Relaxed structures: Fm-3m Rb2S(110) on F-43m GaAs(100)

3 cells of Rb2S(110) on 8 of GaAs(100), with [001] along [01-1]; the film is strained by +3.5% and −2.4% in the plane and −0.1% along its normal. The learned potential PET-MAD placed the film on the substrate, for up to three pairs of terminations. DFT then relaxed up to 6 Å on each side of the interface, with the rest of the substrate held and the rest of the film rigid, and the same atoms of each slab alone.

The interface (64 As, 64 Ga, 42 Rb and 21 S atoms), relaxed in r2SCAN+rVV10:
191
Lattice="0 7.9899 0 -15.9798 0 0 0 0 53.76" pbc="T T F"
Ga -7.989 -0.001 7.083
Ga 0.001 -0.001 7.083
Ga -11.984 3.994 7.083
Ga -3.994 3.994 7.083
As -11.988 1.708 7.178
As -3.998 1.708 7.178
As -7.996 2.286 7.178
As -0.006 2.286 7.178
As -7.993 5.703 7.178
As -0.003 5.703 7.178
As -11.991 6.281 7.178
As -4.001 6.281 7.178
Ga -13.986 1.995 8.686
Ga -9.992 1.996 8.685
Ga -5.996 1.995 8.686
Ga -2.002 1.996 8.685
Ga -13.987 5.991 8.685
Ga -9.991 5.99 8.686
Ga -5.997 5.991 8.685
Ga -2.001 5.99 8.686
As -13.981 3.991 10.132
As -9.99 3.992 10.133
As -5.991 3.991 10.132
As -2 3.992 10.133
As -13.985 7.987 10.133
As -9.986 7.986 10.132
As -5.995 7.987 10.133
As -1.996 7.986 10.132
Ga -11.985 0 11.541
Ga -7.99 0 11.541
Ga -3.995 0 11.541
Ga 0 0 11.541
Ga -11.985 3.995 11.541
Ga -7.99 3.995 11.541
Ga -3.995 3.995 11.541
Ga 0 3.995 11.541
As -11.985 1.998 12.953
As -7.99 1.998 12.953
As -3.995 1.998 12.953
As 0 1.998 12.953
As -11.985 5.992 12.953
As -7.99 5.992 12.953
As -3.995 5.992 12.953
As 0 5.992 12.953
Ga -13.982 1.998 14.365
Ga -9.987 1.998 14.365
Ga -5.992 1.998 14.365
Ga -1.998 1.998 14.365
Ga -13.982 5.992 14.365
Ga -9.987 5.992 14.365
Ga -5.992 5.992 14.365
Ga -1.998 5.992 14.365
As -13.982 0 15.778
As -9.987 0 15.778
As -5.992 0 15.778
As -1.998 0 15.778
As -13.982 3.995 15.778
As -9.987 3.995 15.778
As -5.992 3.995 15.778
As -1.998 3.995 15.778
Ga -11.985 0 17.19
Ga -7.99 0 17.19
Ga -3.995 0 17.19
Ga 0 0 17.19
Ga -11.985 3.995 17.19
Ga -7.99 3.995 17.19
Ga -3.995 3.995 17.19
Ga 0 3.995 17.19
As -11.985 1.998 18.603
As -7.99 1.998 18.603
As -3.995 1.998 18.603
As 0 1.998 18.603
As -11.985 5.992 18.603
As -7.99 5.992 18.603
As -3.995 5.992 18.603
As 0 5.992 18.603
Ga -13.982 1.998 20.015
Ga -9.987 1.998 20.015
Ga -5.992 1.998 20.015
Ga -1.998 1.998 20.015
Ga -13.982 5.992 20.015
Ga -9.987 5.992 20.015
Ga -5.992 5.992 20.015
Ga -1.998 5.992 20.015
As -13.982 0 21.428
As -9.987 0 21.428
As -5.992 0 21.428
As -1.998 0 21.428
As -13.982 3.995 21.428
As -9.987 3.995 21.428
As -5.992 3.995 21.428
As -1.998 3.995 21.428
Ga -11.985 0.002 22.798
Ga -7.981 0.002 22.831
Ga -0.008 0.001 22.831
Ga -11.985 3.997 22.845
Ga -7.986 3.997 22.822
Ga -0.004 3.997 22.823
Ga -3.995 0.003 22.907
Ga -3.995 3.997 22.876
As -11.986 1.961 24.229
As -7.96 2.005 24.218
As -0.032 2.005 24.218
As -11.986 6.032 24.228
As -7.959 5.989 24.219
As -0.031 5.989 24.22
As -3.994 2.025 24.349
As -3.994 5.97 24.348
Ga -14.04 2.045 25.627
Ga -9.932 2.048 25.627
Ga -14.038 5.948 25.628
Ga -9.932 5.952 25.625
Ga -6.057 2.113 25.757
Ga -1.933 2.115 25.759
Ga -6.056 5.883 25.757
Ga -1.934 5.885 25.758
Ga -11.985 0.004 26.702
As -13.646 3.995 27.028
As -10.324 4.001 27.026
As -14.236 0.002 27.165
As -9.733 0.004 27.165
As -6.284 0.003 27.188
Ga -3.994 0.006 27.154
As -1.705 0.005 27.189
As -5.922 3.998 27.346
As -2.068 4 27.348
Ga -15.72 4.004 28.138
Ga -8.249 3.997 28.136
Rb -11.947 2.074 29.685
Rb -12.004 5.92 29.682
Rb -6.228 1.931 30.283
Rb -1.754 1.94 30.286
S -15.159 4.016 30.306
S -8.811 3.993 30.304
Rb -6.232 6.062 30.284
Rb -1.764 6.069 30.285
S -3.996 3.999 31.051
S -11.973 0.009 32.626
Rb -14.663 1.99 32.906
Rb -9.284 1.984 32.919
Rb -14.663 6.023 32.916
Rb -9.287 6.017 32.909
S -6.706 0.005 33.024
S -1.264 0.01 33.023
Rb -3.986 1.894 33.319
Rb -3.984 6.107 33.316
Rb -11.972 1.993 35.725
Rb -6.645 1.993 35.725
Rb -1.319 1.993 35.725
S -14.636 4.004 35.726
S -9.309 4.004 35.726
S -3.983 4.004 35.726
Rb -11.972 6.016 35.725
Rb -6.646 6.016 35.725
Rb -1.319 6.016 35.725
Rb -14.636 2.021 38.45
Rb -9.309 2.021 38.45
Rb -3.982 2.021 38.45
Rb -14.635 5.988 38.45
Rb -9.309 5.988 38.45
Rb -3.982 5.988 38.45
S -11.973 0.009 38.451
S -6.646 0.009 38.451
S -1.319 0.009 38.451
Rb -11.972 1.993 41.175
Rb -6.645 1.993 41.175
Rb -1.319 1.993 41.175
S -14.636 4.004 41.176
S -9.309 4.004 41.176
S -3.983 4.004 41.176
Rb -11.972 6.016 41.175
Rb -6.646 6.016 41.175
Rb -1.319 6.016 41.175
Rb -14.64 1.996 43.849
Rb -9.314 1.996 43.849
Rb -3.987 1.996 43.849
Rb -14.639 6.005 43.855
Rb -9.312 6.005 43.855
Rb -3.985 6.005 43.855
S -11.979 0.007 44.014
S -6.653 0.007 44.014
S -1.326 0.007 44.014
S -14.641 3.999 46.416
S -9.315 3.999 46.416
S -3.988 3.999 46.416
Rb -11.974 2.12 46.683
Rb -6.647 2.12 46.683
Rb -1.321 2.12 46.683
Rb -11.975 5.879 46.683
Rb -6.648 5.879 46.683
Rb -1.322 5.879 46.683

The strained slab of Fm-3m Rb2S(110) alone (42 Rb and 21 S atoms), relaxed in r2SCAN+rVV10:
63
Lattice="0 7.9899 0 -15.9798 0 0 0 0 30.24" pbc="T T F"
Rb -11.966 2.125 6.89
Rb -6.639 2.125 6.89
Rb -1.312 2.125 6.89
Rb -11.968 5.885 6.886
Rb -6.642 5.885 6.886
Rb -1.315 5.885 6.886
S -14.633 4.004 7.156
S -9.307 4.004 7.156
S -3.98 4.004 7.156
S -11.967 0.011 9.558
S -6.641 0.011 9.558
S -1.314 0.011 9.558
Rb -14.629 2 9.722
Rb -9.302 2 9.722
Rb -3.976 2 9.722
Rb -14.626 6.009 9.717
Rb -9.3 6.009 9.717
Rb -3.973 6.009 9.717
Rb -11.963 1.995 12.396
Rb -6.637 1.995 12.396
Rb -1.31 1.995 12.396
S -14.627 4.006 12.397
S -9.3 4.006 12.397
S -3.974 4.006 12.397
Rb -11.963 6.018 12.396
Rb -6.637 6.018 12.396
Rb -1.31 6.018 12.396
S -11.964 0.011 15.122
S -6.637 0.011 15.122
S -1.31 0.011 15.122
Rb -14.627 2.023 15.121
Rb -9.3 2.023 15.121
Rb -3.974 2.023 15.121
Rb -14.626 5.99 15.121
Rb -9.3 5.99 15.121
Rb -3.973 5.99 15.121
Rb -11.963 1.995 17.846
Rb -6.637 1.995 17.846
Rb -1.31 1.995 17.846
S -14.627 4.006 17.847
S -9.3 4.006 17.847
S -3.974 4.006 17.847
Rb -11.963 6.018 17.846
Rb -6.637 6.018 17.846
Rb -1.31 6.018 17.846
Rb -14.632 1.998 20.52
Rb -9.305 1.998 20.52
Rb -3.979 1.998 20.52
Rb -14.63 6.008 20.526
Rb -9.303 6.008 20.526
Rb -3.977 6.008 20.526
S -11.971 0.009 20.686
S -6.644 0.009 20.686
S -1.317 0.009 20.686
S -14.633 4.002 23.087
S -9.306 4.002 23.087
S -3.979 4.002 23.087
Rb -11.965 2.122 23.355
Rb -6.638 2.122 23.355
Rb -1.312 2.122 23.355
Rb -11.966 5.882 23.354
Rb -6.64 5.882 23.354
Rb -1.313 5.882 23.354

The interface (64 As, 64 Ga, 42 Rb and 21 S atoms), relaxed in r2SCAN+rVV10:
191
Lattice="0 7.9899 0 -15.9798 0 0 0 0 56" pbc="T T F"
As -11.982 1.977 7.302
As -3.992 1.977 7.302
As -15.977 5.972 7.302
As -7.987 5.972 7.302
Ga -13.483 1.994 9.088
Ga -10.49 1.994 9.094
Ga -5.493 1.994 9.088
Ga -2.501 1.994 9.094
Ga -14.485 5.989 9.094
Ga -9.488 5.989 9.088
Ga -6.496 5.989 9.094
Ga -1.498 5.989 9.088
As -13.981 3.991 10.415
As -9.988 3.994 10.414
As -5.991 3.991 10.415
As -1.998 3.994 10.414
As -13.983 7.989 10.414
As -9.986 7.986 10.415
As -5.993 7.989 10.414
As -1.997 7.986 10.415
Ga -7.99 0.022 11.847
Ga 0 0.022 11.847
Ga -11.985 4.017 11.847
Ga -7.991 3.974 11.846
Ga -3.995 4.017 11.847
Ga -0.001 3.974 11.846
Ga -11.986 7.969 11.846
Ga -3.996 7.969 11.846
As -11.985 1.998 13.262
As -7.99 1.998 13.262
As -3.995 1.998 13.262
As 0 1.998 13.262
As -11.985 5.992 13.262
As -7.99 5.992 13.262
As -3.995 5.992 13.262
As 0 5.992 13.262
Ga -13.982 1.998 14.674
Ga -9.987 1.998 14.674
Ga -5.992 1.998 14.674
Ga -1.998 1.998 14.674
Ga -13.982 5.992 14.674
Ga -9.987 5.992 14.674
Ga -5.992 5.992 14.674
Ga -1.998 5.992 14.674
As -13.982 0 16.087
As -9.987 0 16.087
As -5.992 0 16.087
As -1.998 0 16.087
As -13.982 3.995 16.087
As -9.987 3.995 16.087
As -5.992 3.995 16.087
As -1.998 3.995 16.087
Ga -11.985 0 17.499
Ga -7.99 0 17.499
Ga -3.995 0 17.499
Ga 0 0 17.499
Ga -11.985 3.995 17.499
Ga -7.99 3.995 17.499
Ga -3.995 3.995 17.499
Ga 0 3.995 17.499
As -11.985 1.998 18.912
As -7.99 1.998 18.912
As -3.995 1.998 18.912
As 0 1.998 18.912
As -11.985 5.992 18.912
As -7.99 5.992 18.912
As -3.995 5.992 18.912
As 0 5.992 18.912
Ga -13.982 1.998 20.324
Ga -9.987 1.998 20.324
Ga -5.992 1.998 20.324
Ga -1.998 1.998 20.324
Ga -13.982 5.992 20.324
Ga -9.987 5.992 20.324
Ga -5.992 5.992 20.324
Ga -1.998 5.992 20.324
As -13.982 0 21.736
As -9.987 0 21.736
As -5.992 0 21.736
As -1.998 0 21.736
As -13.982 3.995 21.736
As -9.987 3.995 21.736
As -5.992 3.995 21.736
As -1.998 3.995 21.736
Ga -11.985 0 23.149
Ga -7.99 0 23.149
Ga -3.995 0 23.149
Ga 0 0 23.149
Ga -11.985 3.995 23.149
Ga -7.99 3.995 23.149
Ga -3.995 3.995 23.149
Ga 0 3.995 23.149
As -12.048 1.997 24.544
As -7.958 1.997 24.531
As -12.019 5.992 24.537
As -7.907 5.992 24.511
As -15.968 1.998 24.615
As -3.992 1.998 24.59
As -3.988 5.993 24.611
As -0.019 5.993 24.565
Ga -10.008 1.997 25.837
Ga -9.933 5.992 25.796
Ga -5.999 1.996 26.015
Ga -2 1.997 26.04
Ga -14.018 5.993 25.987
Ga -5.988 5.995 26.046
Ga -1.98 5.996 26.042
Ga -13.967 1.997 26.09
As -10.02 4.01 27.169
As -10.017 7.973 27.17
As -5.988 0.013 27.494
As -13.961 4.049 27.489
As -5.994 3.983 27.491
As -2.066 4.004 27.505
As -13.958 7.936 27.491
As -2.069 7.984 27.51
Ga -8.133 0.423 28.571
Ga -8.139 3.576 28.575
Ga -11.847 4.758 28.565
Ga -11.844 7.226 28.565
Ga -0.007 0.435 28.737
Ga -0.007 3.561 28.739
Ga -4.06 0.207 29.083
Ga -4.06 3.819 29.065
As -8.851 1.997 30.173
As -10.513 5.991 30.346
As -3.605 5.996 30.323
As -15.622 1.997 30.472
Rb -12.924 0.082 32.064
Rb -12.927 3.923 32.068
Rb -1.813 0.037 32.306
Rb -1.814 3.956 32.296
Rb -7.346 4.07 32.291
S -4.649 5.992 32.348
Rb -7.342 7.921 32.293
S -15.326 5.997 32.559
S -10.167 5.996 32.62
S -12.667 2.003 35.01
S -7.3 2.001 34.986
Rb -15.308 0.023 35.087
Rb -4.628 0.028 35.051
Rb -10.063 0.086 35.086
S -2.055 2.002 35.078
Rb -10.062 3.918 35.087
Rb -15.311 3.983 35.085
Rb -4.629 3.973 35.051
Rb -12.666 0.019 37.751
Rb -7.339 0.019 37.751
Rb -2.013 0.019 37.751
Rb -12.665 3.986 37.751
Rb -7.339 3.986 37.751
Rb -2.012 3.986 37.751
S -15.329 5.997 37.752
S -10.003 5.997 37.752
S -4.676 5.997 37.752
S -12.666 2.002 40.477
S -7.339 2.002 40.477
S -2.013 2.002 40.477
Rb -15.329 4.014 40.476
Rb -10.002 4.014 40.476
Rb -4.676 4.014 40.476
Rb -15.329 7.981 40.476
Rb -10.002 7.981 40.476
Rb -4.676 7.981 40.476
Rb -12.666 0.019 43.201
Rb -7.339 0.019 43.201
Rb -2.013 0.019 43.201
Rb -12.665 3.986 43.201
Rb -7.339 3.986 43.201
Rb -2.012 3.986 43.201
S -15.329 5.997 43.202
S -10.003 5.997 43.202
S -4.676 5.997 43.202
Rb -15.332 0.009 45.881
Rb -10.006 0.009 45.881
Rb -4.679 0.009 45.881
Rb -15.334 3.989 45.875
Rb -10.007 3.989 45.875
Rb -4.681 3.989 45.875
S -12.673 2 46.04
S -7.346 2 46.04
S -2.02 2 46.04
S -15.335 5.993 48.442
S -10.008 5.993 48.442
S -4.682 5.993 48.442
Rb -12.667 4.113 48.709
Rb -7.341 4.113 48.709
Rb -2.014 4.113 48.709
Rb -12.668 7.873 48.709
Rb -7.342 7.873 48.709
Rb -2.015 7.873 48.709
